Relaxed point defects in MgBeSn2As4 (I-4)

Each is one defect in a periodic cell, named by the atoms that it adds and removes. Nearby atoms may have rearranged, and its site needn't be the most stable one. Unless it was free, the lattice is the bulk crystal's, which may come from another functional.

Ge in place of one As atom (As23Be6GeMg6Sn12, charge +1), relaxed in r2SCAN+rVV10:
48
Lattice="2.8934 -8.6802 -5.8646 2.8934 8.6802 -5.8646 8.6802 -2.8934 5.8646" pbc="T T T"
Be 5.839 -2.827 -8.854
Sn 8.803 -0.03 -8.686
As 4.417 -4.116 -7.612
As 7.136 -1.657 -7.384
As 4.516 1.605 -7.446
Sn 5.621 -5.958 -6.31
Sn 5.803 -0.012 -5.872
Mg 2.938 2.916 -5.881
Mg 3.104 -8.462 -5.81
Mg 8.506 -3.128 -5.725
Sn 11.579 -0.079 -5.748
As 4.123 -1.36 -4.403
As 13.298 -4.328 -4.314
As 9.896 -1.426 -4.257
As 7.434 1.296 -4.314
As 4.212 4.514 -4.3
As 6.879 -4.929 -4.127
Ge 4.68 -6.588 -3.92
Be 2.898 -0.021 -3.051
Sn 5.872 2.943 -2.997
Be 8.665 -5.894 -2.932
Sn 5.661 -2.869 -2.906
Sn 11.586 -2.907 -2.903
Be 8.684 -0.013 -2.938
Be 8.724 5.807 -2.853
Be 2.875 -5.627 -2.818
As 4.305 1.226 -1.77
As 9.943 -4.536 -1.615
As 7.345 -1.313 -1.612
As 10.015 1.297 -1.573
As 10.078 -10.253 -1.507
As 1.648 -1.198 -1.541
As 7.344 4.544 -1.506
As 7.47 -7.115 -1.445
As 4.181 -4.43 -1.428
Mg 11.51 -5.877 -0.067
Mg 5.84 -5.783 0.021
Sn 8.648 -2.92 -0.02
Mg 5.797 0.03 -0.042
Sn 8.782 2.969 -0.014
Sn 2.934 -2.776 0.094
As 10.271 -1.574 1.506
As 7.092 1.65 1.479
As 10.274 -7.352 1.639
As 7.072 -4.197 1.629
As 4.619 -1.53 1.641
Sn 8.625 0.014 2.82
Sn 8.705 -5.731 2.994

Ge in place of one As atom (As23Be6GeMg6Sn12, charge +3), relaxed in r2SCAN+rVV10:
48
Lattice="2.8934 -8.6802 -5.8646 2.8934 8.6802 -5.8646 8.6802 -2.8934 5.8646" pbc="T T T"
Be 5.818 -2.85 -8.867
Sn 8.833 -0.059 -8.608
Be 5.689 3.079 -8.619
As 4.38 -4.105 -7.641
As 4.506 1.546 -7.492
As 7.098 -1.644 -7.423
Sn 5.591 -5.933 -6.327
Mg 3.129 -8.412 -5.758
Sn 5.783 -0.024 -5.837
Mg 8.467 -3.166 -5.727
Sn 11.58 -0.11 -5.716
As 4.086 -1.372 -4.418
As 13.284 -4.322 -4.344
As 9.861 -1.452 -4.289
As 7.426 1.301 -4.34
As 4.184 4.483 -4.33
As 6.84 -4.96 -4.126
Ge 4.71 -6.571 -3.88
Be 2.876 -0.019 -3.06
Be 8.659 -5.912 -2.951
Be 8.665 -0.032 -2.957
Sn 5.844 2.918 -3.011
Sn 5.636 -2.864 -2.931
Sn 11.537 -2.945 -2.925
Be 8.704 5.801 -2.797
As 4.26 1.222 -1.783
As 9.881 -4.536 -1.636
As 7.321 -1.324 -1.65
As 9.981 1.301 -1.628
As 10.072 -10.265 -1.508
As 1.637 -1.196 -1.539
As 7.32 4.509 -1.531
As 7.501 -7.124 -1.429
As 4.161 -4.426 -1.448
Mg 11.474 -5.868 -0.096
Mg 5.784 0.035 -0.071
Mg 5.831 -5.776 0.007
Sn 8.61 -2.912 -0.025
Mg 11.582 0.004 -0.041
Sn 8.772 2.953 -0.004
Sn 2.906 -2.784 0.124
As 10.251 -1.587 1.486
As 7.075 1.631 1.462
As 10.271 -7.345 1.63
As 7.031 -4.189 1.626
As 4.619 -1.524 1.635
Sn 8.614 0.004 2.8
Sn 8.687 -5.713 3.005

Ge in place of one As atom (As23Be6GeMg6Sn12, atomic moments summing to 0.5 μB), loosely relaxed in r2SCAN+rVV10:
48
Lattice="2.8934 -8.6802 -5.8646 2.8934 8.6802 -5.8646 8.6802 -2.8934 5.8646" pbc="T T T"
Be 5.823 -2.862 -8.795
Be 5.659 2.919 -8.742
As 4.505 -4.163 -7.463
As 7.13 -1.614 -7.41
As 4.432 1.613 -7.368
Sn 5.767 -5.835 -5.917
Mg 2.917 -2.913 -5.881
Sn 5.812 -0.001 -5.855
Mg 8.679 -2.912 -5.84
Sn 11.577 0.009 -5.84
Mg 2.876 2.922 -5.814
As 7.378 -4.518 -4.299
As 13.225 -4.418 -4.267
As 4.195 -1.331 -4.304
As 9.966 -1.316 -4.272
As 7.421 1.324 -4.286
As 4.207 4.497 -4.278
Ge 4.196 -7 -4.161
Be 8.685 -5.797 -2.95
Be 2.929 -0.003 -2.955
Sn 5.807 -8.69 -2.939
Sn 5.797 -2.919 -2.946
Sn 11.573 -2.886 -2.902
Be 8.687 0.005 -2.927
Sn 5.821 2.914 -2.929
As 10.011 -10.256 -1.564
As 7.394 -7.082 -1.571
As 4.204 -4.527 -1.581
As 9.995 -4.521 -1.572
As 1.628 -1.262 -1.558
As 7.371 -1.297 -1.578
As 4.25 1.283 -1.604
As 10.006 1.305 -1.556
As 7.388 4.536 -1.562
Mg 5.813 -5.796 -0.014
Sn 2.932 -2.886 0.014
Sn 8.691 -2.897 -0.003
Mg 0.018 0.026 -0.03
Mg 5.811 0.01 -0.01
Sn 8.711 2.934 0.008
As 10.28 -7.333 1.592
As 7.077 -4.201 1.576
As 4.549 -1.571 1.583
As 10.287 -1.585 1.588
As 7.099 1.6 1.56
Be 5.816 -2.883 2.93
Sn 8.697 0.025 2.928
Sn 8.686 -5.755 2.954

Ge in place of one As atom (As23Be6GeMg6Sn12, charge +2, atomic moments summing to 0.6 μB), relaxed in r2SCAN+rVV10:
48
Lattice="2.8934 -8.6802 -5.8646 2.8934 8.6802 -5.8646 8.6802 -2.8934 5.8646" pbc="T T T"
Be 5.839 -2.834 -8.857
Be 5.745 3.066 -8.656
Sn 8.829 -0.039 -8.643
As 4.409 -4.106 -7.622
As 4.524 1.577 -7.47
As 7.127 -1.643 -7.401
Sn 5.619 -5.939 -6.319
Mg 2.931 2.908 -5.889
Mg 3.123 -8.439 -5.788
Sn 5.804 -0.013 -5.845
Mg 8.496 -3.141 -5.722
Sn 11.586 -0.092 -5.732
As 4.114 -1.365 -4.405
As 13.301 -4.319 -4.322
As 9.888 -1.436 -4.268
As 7.442 1.304 -4.32
As 4.208 4.501 -4.31
As 6.87 -4.939 -4.123
Ge 4.703 -6.579 -3.904
Be 2.897 -0.016 -3.053
Sn 5.868 2.933 -2.997
Be 8.67 -5.897 -2.939
Sn 5.662 -2.862 -2.913
Sn 11.567 -2.924 -2.906
Be 8.685 -0.02 -2.943
Be 8.723 5.807 -2.826
As 4.294 1.225 -1.771
As 9.923 -4.535 -1.62
As 7.345 -1.315 -1.625
As 10.009 1.302 -1.596
As 10.083 -10.255 -1.507
As 1.654 -1.198 -1.54
As 7.342 4.53 -1.514
As 7.495 -7.116 -1.436
As 4.183 -4.425 -1.436
Mg 11.503 -5.869 -0.078
Mg 5.804 0.036 -0.052
Mg 5.846 -5.777 0.017
Sn 8.642 -2.913 -0.021
Sn 8.788 2.965 -0.002
Sn 2.929 -2.778 0.112
As 10.271 -1.577 1.5
As 7.094 1.645 1.477
As 10.282 -7.346 1.635
As 7.062 -4.189 1.629
As 4.629 -1.522 1.64
Sn 8.631 0.014 2.816
Sn 8.704 -5.721 3.002

Ge in place of one As atom (As63Be16GeMg16Sn32, charge -1), relaxed in r2SCAN+rVV10:
128
Lattice="11.5736 11.5736 0 -11.5736 11.5736 0 0 11.5736 11.7293" pbc="T T T"
Sn -8.663 8.687 0.013
Sn 2.893 8.66 0.004
Mg -5.804 11.575 0.002
Mg 5.801 11.578 0.001
Sn 8.695 14.448 0.002
Sn -2.893 14.455 0
Sn 2.898 14.455 0
Sn -2.899 20.233 0.011
Sn -8.754 14.406 0.059
As -7.062 15.774 1.537
As -1.29 4.22 1.569
As -4.522 7.379 1.581
As 1.28 7.356 1.59
As -7.078 10.009 1.591
As -1.283 9.994 1.556
As 4.503 9.996 1.558
Ge -10.442 13.174 1.599
As -4.516 13.154 1.585
As 1.277 13.153 1.584
As 7.07 13.152 1.586
As -1.286 15.787 1.557
As 4.503 15.784 1.561
As -4.523 18.931 1.585
As 1.275 18.945 1.577
As -1.284 21.56 1.553
Sn -2.903 5.8 2.919
Be -5.793 8.703 2.931
Be -0.001 8.691 2.931
Be 5.781 8.69 2.935
Sn -8.75 11.639 2.863
Sn -2.897 11.571 2.93
Sn 2.895 11.573 2.935
Be -5.793 14.491 2.935
Be -0.003 14.485 2.93
Be 5.787 14.48 2.932
Sn -8.666 17.334 2.923
Sn -2.896 17.363 2.939
Sn 2.89 17.369 2.929
Be 0.007 20.275 2.937
Sn -2.883 23.148 2.936
Be 11.529 14.51 2.972
As -1.308 7.393 4.29
As -4.459 9.953 4.298
As 1.326 9.955 4.296
As -7.089 13.165 4.274
As -1.307 13.18 4.287
As 4.481 13.18 4.293
As -10.252 15.736 4.301
As -4.455 15.741 4.301
As 1.325 15.747 4.294
As 7.113 15.749 4.29
As -7.098 18.959 4.291
As -1.307 18.972 4.287
As 4.481 18.969 4.291
As -4.461 21.527 4.291
As 1.345 21.529 4.288
As -1.331 24.753 4.322
Mg -8.655 14.456 5.849
Mg -2.879 8.684 5.863
Sn -5.788 11.572 5.852
Sn 0.004 11.565 5.867
Mg -2.878 14.471 5.871
Mg 2.902 14.473 5.868
Mg 8.675 14.478 5.879
Sn -5.782 17.348 5.867
Sn 5.789 17.346 5.863
Sn -11.555 17.355 5.864
Sn 0 17.353 5.863
Mg -8.667 20.252 5.866
Mg -2.884 20.258 5.866
Mg 2.899 20.269 5.859
Sn -5.776 23.133 5.865
Sn 0.011 23.118 5.853
As -4.182 12.888 7.419
As 1.61 12.892 7.428
As 4.171 16.051 7.449
As -9.964 18.683 7.433
As -4.177 18.678 7.427
As 1.611 18.685 7.415
As 7.397 18.678 7.421
As -7.403 21.837 7.446
As 4.175 21.838 7.446
As -4.18 24.467 7.429
As 1.61 24.461 7.417
As -1.61 27.629 7.445
As -1.615 10.26 7.451
As -7.405 16.044 7.45
As -1.611 16.049 7.452
As -1.614 21.833 7.451
Be -2.904 11.591 8.787
Be 2.905 11.599 8.802
Sn -5.784 14.467 8.799
Sn 0.013 14.482 8.814
Be -8.678 17.378 8.798
Be -2.894 17.374 8.798
Be 2.885 17.381 8.787
Be 8.68 17.375 8.793
Sn -11.568 20.257 8.805
Sn -5.789 20.256 8.799
Sn -0.001 20.252 8.798
Sn 5.789 20.259 8.796
Be -2.896 23.16 8.795
Be 2.89 23.162 8.793
Sn -5.798 26.034 8.808
Sn -0.001 26.038 8.79
As -1.576 12.847 10.138
As -9.98 21.862 10.149
As -4.198 27.647 10.149
As -4.197 16.07 10.16
As 1.616 16.076 10.153
As -7.357 18.642 10.165
As -1.567 18.633 10.165
As 4.218 18.637 10.152
As -4.206 21.868 10.157
As 1.589 21.857 10.156
As 7.378 21.86 10.157
As -7.368 24.45 10.173
As -1.568 24.422 10.159
As 4.219 24.421 10.16
As 1.587 27.644 10.152
As -1.573 30.211 10.158
Mg 0.003 11.571 11.711
Mg 0.025 17.347 11.722
Mg -5.777 17.365 11.727
Sn -2.895 20.245 11.726
Mg 0.01 23.148 11.727
Mg -5.782 28.929 11.725
Mg 0.008 28.939 11.725

Ga in place of one Sn atom (As24Be6GaMg6Sn11, charge +1), relaxed in r2SCAN+rVV10:
48
Lattice="2.8934 -8.6802 -5.8646 2.8934 8.6802 -5.8646 8.6802 -2.8934 5.8646" pbc="T T T"
Be 5.678 -2.854 -8.872
As 6.614 -1.056 -7.586
As 4.448 -4.13 -7.466
As 4.956 1.025 -7.545
Sn 5.83 -5.713 -5.941
Mg 8.582 -2.75 -5.885
Mg 2.972 2.825 -5.857
Sn 5.78 5.789 -5.858
Mg 2.899 -2.913 -5.817
Mg 8.679 2.863 -5.824
Ga 5.791 -0.021 -5.38
As 4.237 -7.031 -4.389
As 13.125 -4.505 -4.421
As 7.399 -4.407 -4.324
As 9.995 -1.289 -4.291
As 4.173 4.475 -4.286
As 4.182 -1.339 -4.239
As 7.407 1.298 -4.238
Sn 5.809 -8.559 -2.973
Be 8.688 -5.765 -2.986
Sn 11.542 -3.013 -2.977
Be 2.986 -5.846 -2.937
Sn 5.767 -2.921 -2.891
Be 2.894 -0.027 -2.915
Be 8.692 -0.022 -2.906
Sn 5.789 2.888 -2.927
Sn 11.589 2.888 -2.912
Be 8.674 5.792 -2.921
As 10.014 -10.269 -1.599
As 7.396 -7.014 -1.56
As 1.577 -1.281 -1.553
As 7.359 -1.305 -1.554
As 10.038 1.242 -1.566
As 4.206 1.287 -1.582
As 7.295 4.555 -1.574
As 9.971 -4.558 -1.547
As 4.207 -4.54 -1.518
Sn 8.609 2.852 -0.058
Mg 11.576 -11.546 -0.018
Sn 8.723 -8.659 -0.013
Sn 8.662 -2.918 0.008
Mg 5.757 -0.028 -0.002
As 10.315 -7.415 1.646
As 7.066 -4.226 1.605
As 4.467 -1.583 1.613
As 10.318 -1.622 1.553
As 7.048 1.554 1.556
Sn 8.708 0.009 2.889

Ga in place of one Sn atom (As64Be16GaMg16Sn31, charge -1), relaxed in r2SCAN+rVV10:
128
Lattice="11.5736 11.5736 0 -11.5736 11.5736 0 0 11.5736 11.7293" pbc="T T T"
Mg -11.564 11.579 0.016
Mg -5.784 11.565 0.004
Mg 5.802 11.588 0.004
Sn -8.689 14.443 0.014
Sn 8.682 14.456 0.011
Mg -5.777 17.364 0
Sn 2.896 20.244 0.014
Sn -2.879 20.254 0.013
As -1.278 4.21 1.566
As -4.512 7.373 1.579
As 1.274 7.37 1.579
As -7.094 10.012 1.581
As -1.285 10 1.55
As 4.499 9.998 1.552
As 7.082 13.143 1.603
As -10.307 13.154 1.608
As -4.51 13.155 1.577
As 1.275 13.153 1.577
As -7.076 15.787 1.56
As -1.284 15.784 1.555
As 4.501 15.781 1.556
As -4.506 18.94 1.584
As 1.266 18.946 1.596
As -1.277 21.574 1.58
Sn -2.898 5.789 2.928
Sn 2.883 5.787 2.939
Be -5.796 8.7 2.928
Be -0.007 8.696 2.926
Be 5.786 8.699 2.928
Sn -2.896 11.573 2.928
Sn 2.892 11.578 2.93
Be -5.794 14.479 2.929
Be 0 14.484 2.928
Be 5.788 14.48 2.928
Sn -2.886 17.364 2.942
Sn 2.893 17.364 2.932
Be 0.025 20.296 2.971
Sn 2.84 23.121 2.991
Sn -2.847 23.173 2.987
Be -0.035 26.034 2.968
As -1.31 7.394 4.289
As -4.465 9.959 4.294
As 1.322 9.957 4.292
As -7.105 13.182 4.287
As -1.307 13.18 4.287
As 4.481 13.179 4.29
As -10.252 15.736 4.301
As -4.465 15.742 4.292
As 1.324 15.745 4.296
As 7.115 15.74 4.297
As -7.094 18.969 4.288
As -1.308 18.975 4.298
As 4.474 18.974 4.294
As -4.455 21.527 4.289
As 1.231 21.604 4.393
As -1.222 24.68 4.377
Mg 2.864 20.283 5.839
Mg -2.846 26.021 5.834
Mg -2.886 8.685 5.863
Sn 0.002 11.563 5.865
Mg -2.885 14.472 5.864
Mg 2.903 14.471 5.864
Sn -5.784 17.35 5.867
Sn 5.789 17.35 5.862
Sn 0.009 17.358 5.869
Mg -8.672 20.258 5.864
Mg -2.861 20.298 5.89
Sn -5.776 23.131 5.862
Ga 0.004 23.144 5.865
Sn 5.782 23.142 5.861
Mg 2.875 26.006 5.891
Sn -0.004 28.917 5.867
As -1.539 21.924 7.35
As 1.539 24.376 7.337
As -4.18 12.893 7.423
As 1.608 12.892 7.426
As -7.41 16.043 7.444
As -1.615 16.049 7.447
As -9.968 18.678 7.423
As -4.173 18.686 7.419
As 1.611 18.688 7.43
As 7.398 18.677 7.425
As -7.403 21.835 7.447
As 4.165 21.833 7.443
As -4.168 24.466 7.415
As -1.617 10.261 7.451
As 4.169 16.049 7.451
As -1.618 27.611 7.45
Sn -0.027 20.307 8.742
Sn 0.026 25.994 8.744
Be -2.897 11.592 8.797
Be 2.891 11.587 8.798
Sn -5.789 14.471 8.8
Sn -0.003 14.47 8.803
Be -8.687 17.372 8.796
Be -2.894 17.382 8.795
Be 2.888 17.379 8.798
Be 8.682 17.371 8.797
Sn -5.787 20.256 8.802
Sn 5.785 20.262 8.792
Be -2.869 23.132 8.753
Be 2.868 23.19 8.757
Sn -5.785 26.033 8.792
Sn 0.002 31.83 8.803
As -1.558 18.659 10.135
As -4.196 21.872 10.144
As 1.586 21.87 10.132
As -1.568 24.416 10.135
As 4.215 24.416 10.149
As 1.575 27.629 10.135
As -1.569 12.85 10.165
As -4.197 16.075 10.156
As 1.587 16.073 10.162
As -7.362 18.639 10.162
As 4.219 18.64 10.16
As -9.988 21.863 10.162
As 7.376 21.862 10.159
As -7.358 24.423 10.164
As -4.201 27.644 10.154
As -1.569 30.211 10.165
Mg -5.779 17.365 11.727
Mg -0.003 17.372 11.721
Sn -2.891 20.243 11.715
Sn 2.883 20.253 11.716
Mg 0.008 23.152 11.711
Sn -2.878 26.018 11.715
Sn 2.895 26.029 11.717
Mg 0.021 28.933 11.725

Ga in place of one Sn atom (As64Be16GaMg16Sn31, atomic moments summing to 0.6 μB), relaxed in r2SCAN+rVV10:
128
Lattice="11.5736 11.5736 0 -11.5736 11.5736 0 0 11.5736 11.7293" pbc="T T T"
Mg -5.781 5.788 0.004
Mg -5.786 11.565 0.008
Mg 5.799 11.582 0.006
Sn -8.688 14.447 0.014
Sn 8.677 14.453 0.015
Mg 0.016 17.36 -0.001
Sn 2.894 20.245 0.017
Sn -2.885 20.253 0.015
Mg 0.009 23.151 0.02
As -1.278 4.21 1.571
As -4.514 7.374 1.584
As 1.275 7.37 1.582
As -7.094 10.015 1.586
As -1.286 9.999 1.557
As 4.501 9.999 1.557
As 7.08 13.141 1.604
As -10.307 13.158 1.606
As -4.511 13.156 1.581
As 1.275 13.154 1.581
As -7.073 15.791 1.561
As -1.285 15.785 1.559
As 4.503 15.779 1.562
As -4.508 18.939 1.584
As 1.268 18.946 1.597
As -1.272 21.572 1.584
Be -5.8 8.696 2.933
Be -0.009 8.69 2.93
Be 5.786 8.691 2.93
Sn -2.898 11.571 2.932
Sn 2.891 11.572 2.933
Be -5.797 14.475 2.93
Be -0.004 14.477 2.93
Be 5.787 14.469 2.932
Sn -8.689 17.357 2.941
Sn -2.89 17.36 2.942
Sn 2.893 17.358 2.935
Sn 8.675 17.359 2.932
Be 0.027 20.284 2.977
Sn 2.839 23.123 2.989
Sn -2.846 23.165 2.984
Be -0.036 26.027 2.971
As -1.314 7.395 4.293
As -4.471 9.962 4.298
As 1.318 9.956 4.295
As -7.111 13.187 4.289
As -1.312 13.181 4.29
As 4.476 13.178 4.293
As -10.257 15.737 4.301
As -4.471 15.743 4.294
As 1.318 15.746 4.297
As 7.11 15.74 4.299
As -7.097 18.971 4.29
As -1.313 18.976 4.3
As 4.464 18.979 4.296
As -4.457 21.528 4.292
As 1.22 21.618 4.392
As -1.229 24.682 4.377
Mg 2.857 20.285 5.838
Mg -2.847 26.017 5.84
Mg -2.889 8.684 5.866
Sn -0.001 11.563 5.868
Mg -2.887 14.47 5.866
Mg 2.901 14.469 5.866
Sn -5.786 17.351 5.869
Sn 0.004 17.357 5.871
Sn 5.783 17.35 5.861
Mg -8.674 20.255 5.868
Mg -2.861 20.295 5.894
Sn -5.78 23.128 5.865
Ga -0.001 23.144 5.878
Sn 5.777 23.145 5.863
Mg 2.873 26.008 5.894
Sn -0.007 28.916 5.871
As 1.537 24.383 7.347
As -4.18 12.894 7.427
As 1.609 12.892 7.43
As -7.407 16.046 7.447
As -9.967 18.677 7.429
As -4.172 18.687 7.425
As 1.612 18.691 7.429
As 7.394 18.677 7.427
As 4.162 21.837 7.44
As -1.537 21.927 7.359
As -4.168 24.464 7.418
As -1.618 10.262 7.452
As -1.616 16.049 7.45
As 4.171 16.048 7.45
As -7.403 21.833 7.45
As -1.621 27.611 7.453
Sn -0.027 20.296 8.748
Be -2.899 11.586 8.8
Be 2.89 11.581 8.8
Sn -0.005 14.465 8.804
Be -2.897 17.374 8.799
Be 2.887 17.372 8.796
Be 8.678 17.365 8.797
Sn -5.787 20.252 8.805
Sn 5.782 20.259 8.793
Be -2.872 23.125 8.759
Be 2.865 23.175 8.764
Sn -5.785 26.029 8.793
Sn 0.021 25.994 8.753
Sn 5.782 26.04 8.803
Be 2.886 28.939 8.8
Sn 0 31.827 8.804
As -1.565 18.657 10.142
As -4.201 21.872 10.148
As 1.579 21.868 10.138
As -1.575 24.417 10.141
As 1.572 27.631 10.141
As -1.574 12.85 10.169
As -4.202 16.075 10.16
As 1.583 16.075 10.16
As -7.366 18.639 10.166
As 4.212 18.643 10.158
As -9.992 21.864 10.164
As 7.37 21.863 10.159
As -7.362 24.424 10.164
As 4.208 24.416 10.151
As -4.206 27.645 10.155
As -1.577 30.212 10.165
Mg -0.002 17.368 11.727
Sn -2.897 20.243 11.722
Sn 2.882 20.252 11.721
Mg 0.005 23.149 11.719
Sn -2.883 26.018 11.72
Sn 2.894 26.027 11.723
Mg -5.779 28.936 11.727

Sc in place of one Sn atom (As24Be6Mg6ScSn11, charge -1), relaxed in r2SCAN+rVV10:
48
Lattice="2.8934 -8.6802 -5.8646 2.8934 8.6802 -5.8646 8.6802 -2.8934 5.8646" pbc="T T T"
Be 5.782 -2.884 -8.821
Sn 8.686 -0.006 -8.794
Be 5.777 2.882 -8.774
As 4.463 -4.148 -7.438
As 7.113 -1.64 -7.44
As 4.481 1.591 -7.395
Sn 5.763 -5.809 -5.886
Mg 8.737 -2.941 -5.906
Sn 11.565 0.002 -5.867
Sn 5.771 5.806 -5.852
Sn 5.828 -0.028 -5.843
Mg 8.658 2.847 -5.833
Mg 2.934 2.933 -5.82
As 4.165 -7.102 -4.272
As 7.384 -4.481 -4.317
As 13.187 -4.467 -4.282
As 4.168 -1.333 -4.292
As 9.972 -1.346 -4.296
As 7.402 1.263 -4.261
As 4.209 4.515 -4.261
Be 8.682 -5.788 -2.962
Be 8.704 -0.027 -2.959
Sn 5.779 -2.912 -2.936
Sn 11.588 -2.894 -2.925
Be 2.865 -0.03 -2.927
Sc 5.799 2.884 -2.94
Sn 11.549 2.87 -2.92
As 10.02 -10.253 -1.578
As 7.364 -7.055 -1.575
As 9.983 -4.499 -1.58
As 1.552 -1.296 -1.586
As 7.353 -1.284 -1.583
As 9.997 1.241 -1.557
As 4.148 1.306 -1.62
As 7.419 4.487 -1.617
As 4.2 -4.504 -1.546
Mg 5.733 0.038 -0.063
Mg 11.548 -5.793 0.001
Sn 8.665 -2.892 -0.007
Mg 0 0.003 -0.002
Sn 8.691 2.913 -0.02
As 7.068 1.583 1.537
As 10.28 -7.378 1.589
As 7.065 -4.211 1.574
As 4.529 -1.554 1.566
As 10.286 -1.581 1.56
Be 5.812 -2.863 2.949
Sn 8.692 0.027 2.914

Sc in place of one Sn atom (As24Be6Mg6ScSn11, charge +1), relaxed in r2SCAN+rVV10:
48
Lattice="2.8934 -8.6802 -5.8646 2.8934 8.6802 -5.8646 8.6802 -2.8934 5.8646" pbc="T T T"
Be 5.707 -2.871 -8.931
As 6.703 -1.124 -7.743
As 4.887 1.078 -7.673
As 4.459 -4.092 -7.476
Sn 5.831 -5.679 -5.942
Mg 8.57 -2.741 -5.924
Sn 5.779 5.766 -5.862
Mg 2.925 -2.868 -5.805
Mg 3.008 2.77 -5.842
Mg 8.665 2.841 -5.781
Sc 5.826 -0.075 -5.464
As 4.237 -7.009 -4.414
As 13.099 -4.506 -4.434
As 7.399 -4.379 -4.32
As 9.95 -1.253 -4.323
As 4.195 4.436 -4.297
As 4.134 -1.379 -4.095
As 7.452 1.344 -4.111
Sn 5.853 -8.549 -3.052
Be 2.944 -5.83 -2.985
Be 8.69 -5.745 -2.984
Sn 11.488 -2.998 -3.035
Sn 5.789 2.899 -2.873
Sn 11.592 2.876 -2.901
Be 8.683 5.787 -2.925
Sn 5.763 -2.952 -2.829
Be 2.834 -0.052 -2.833
Be 8.738 -0.001 -2.845
As 10.004 -10.252 -1.605
As 7.371 -6.991 -1.577
As 4.187 1.293 -1.551
As 7.308 4.569 -1.562
As 4.185 -4.593 -1.506
As 9.981 -4.542 -1.542
As 1.525 -1.298 -1.49
As 7.385 -1.321 -1.535
As 10.095 1.21 -1.527
Sn 8.615 2.833 -0.069
Mg 11.534 -11.525 0.001
Sn 8.702 -8.637 -0.039
Sn 8.674 -2.922 0.039
Mg 5.776 -0.026 -0.015
As 10.301 -7.388 1.597
As 7.073 -4.234 1.614
As 4.495 -1.604 1.578
As 10.323 -1.631 1.596
As 7.045 1.559 1.558
Sn 8.712 0.028 2.901

Sc in place of one Sn atom (As24Be6Mg6ScSn11, charge -2, atomic moments summing to 0.5 μB), loosely relaxed in r2SCAN+rVV10:
48
Lattice="2.8934 -8.6802 -5.8646 2.8934 8.6802 -5.8646 8.6802 -2.8934 5.8646" pbc="T T T"
Be 5.853 -2.955 -8.848
Sn 8.649 -0.026 -8.809
As 7.043 -1.628 -7.483
As 4.535 1.603 -7.499
As 4.501 -4.141 -7.438
Sn 5.792 -5.773 -5.861
Mg 2.952 -2.795 -5.86
Mg 8.632 -2.843 -5.899
Sc 5.802 0.006 -5.874
Mg 2.964 2.793 -5.886
Sn 5.783 5.751 -5.861
Mg 14.434 -2.887 -5.836
Mg 8.633 2.829 -5.822
As 4.152 -7.06 -4.308
As 13.199 -4.516 -4.283
As 7.407 -4.448 -4.292
As 9.933 -1.273 -4.323
As 4.191 4.395 -4.316
As 4.207 -1.253 -4.238
As 7.403 1.25 -4.229
Be 2.83 -5.739 -2.995
Sn 11.575 -2.864 -2.952
Be 8.674 -5.775 -2.948
Sn 5.761 -2.886 -2.899
Be 2.856 -0.065 -2.896
Be 8.739 0.041 -2.902
Sn 5.83 2.864 -2.903
Sn 11.573 2.885 -2.923
Be 8.667 5.778 -2.938
As 9.969 -10.296 -1.568
As 7.347 -7.039 -1.593
As 4.173 -4.564 -1.562
As 9.982 -4.506 -1.574
As 7.41 -1.27 -1.561
As 4.17 1.264 -1.554
As 1.552 -1.283 -1.515
As 10.039 1.245 -1.508
As 7.378 4.538 -1.531
Sn 8.663 -8.645 -0.022
Sn 8.668 -2.911 0.017
Mg 5.79 -0.01 -0.019
Sn 8.694 2.889 0.002
As 10.308 -7.308 1.5
As 7.032 -4.219 1.576
As 4.522 -1.602 1.55
As 10.298 -1.613 1.595
As 7.059 1.58 1.566
Sn 8.691 0.009 2.949

Sc in place of one Sn atom (As24Be6Mg6ScSn11, atomic moments summing to 0.5 μB), loosely relaxed in r2SCAN+rVV10:
48
Lattice="2.8934 -8.6802 -5.8646 2.8934 8.6802 -5.8646 8.6802 -2.8934 5.8646" pbc="T T T"
Be 5.781 -2.871 -8.946
Sn 8.737 -0.146 -8.761
Be 5.737 2.833 -8.773
As 4.612 -4.284 -7.453
As 7.078 -1.74 -7.462
As 4.553 1.463 -7.405
Mg 3.065 -2.848 -5.906
Sn 5.659 -6.076 -5.773
Mg 8.744 -2.88 -5.85
Sn 6.231 0.209 -5.746
Mg 8.368 2.705 -5.614
As 4.109 4.515 -4.513
As 7.383 -4.601 -4.414
As 13.177 -4.523 -4.369
As 4.384 -1.209 -4.392
As 10.094 -1.359 -4.343
As 4.081 -7.284 -4.152
As 6.742 2.884 -3.442
Be 8.637 -5.859 -2.953
Sn 5.798 -2.958 -3.033
Be 2.948 -0.05 -3.01
Sn 11.634 -2.978 -2.913
Be 9.01 -0.338 -2.735
Sc 4.721 3.767 -2.083
As 1.625 -1.3 -1.663
As 9.985 1.282 -1.659
As 7.453 4.499 -1.705
As 10.052 -10.277 -1.607
As 4.241 -4.573 -1.597
As 10.015 -4.599 -1.606
As 7.396 -1.376 -1.624
As 4.151 1.245 -1.616
As 7.233 -7.062 -1.479
Sn 8.757 -8.629 -0.058
Sn 2.95 -2.893 -0.079
Mg 11.592 -0.072 -0.12
Mg 5.783 -0.008 -0.12
Sn 8.726 -2.977 -0.026
Sn 8.636 2.835 -0.029
As 10.401 -7.359 1.516
As 7.082 -4.3 1.498
As 4.587 -1.608 1.513
As 10.334 -1.61 1.503
As 7.048 1.491 1.559
Sn 8.747 -5.813 2.867
Be 5.909 -2.881 2.862
Sn 8.754 -0.033 2.884
Mg 8.713 -2.966 5.793
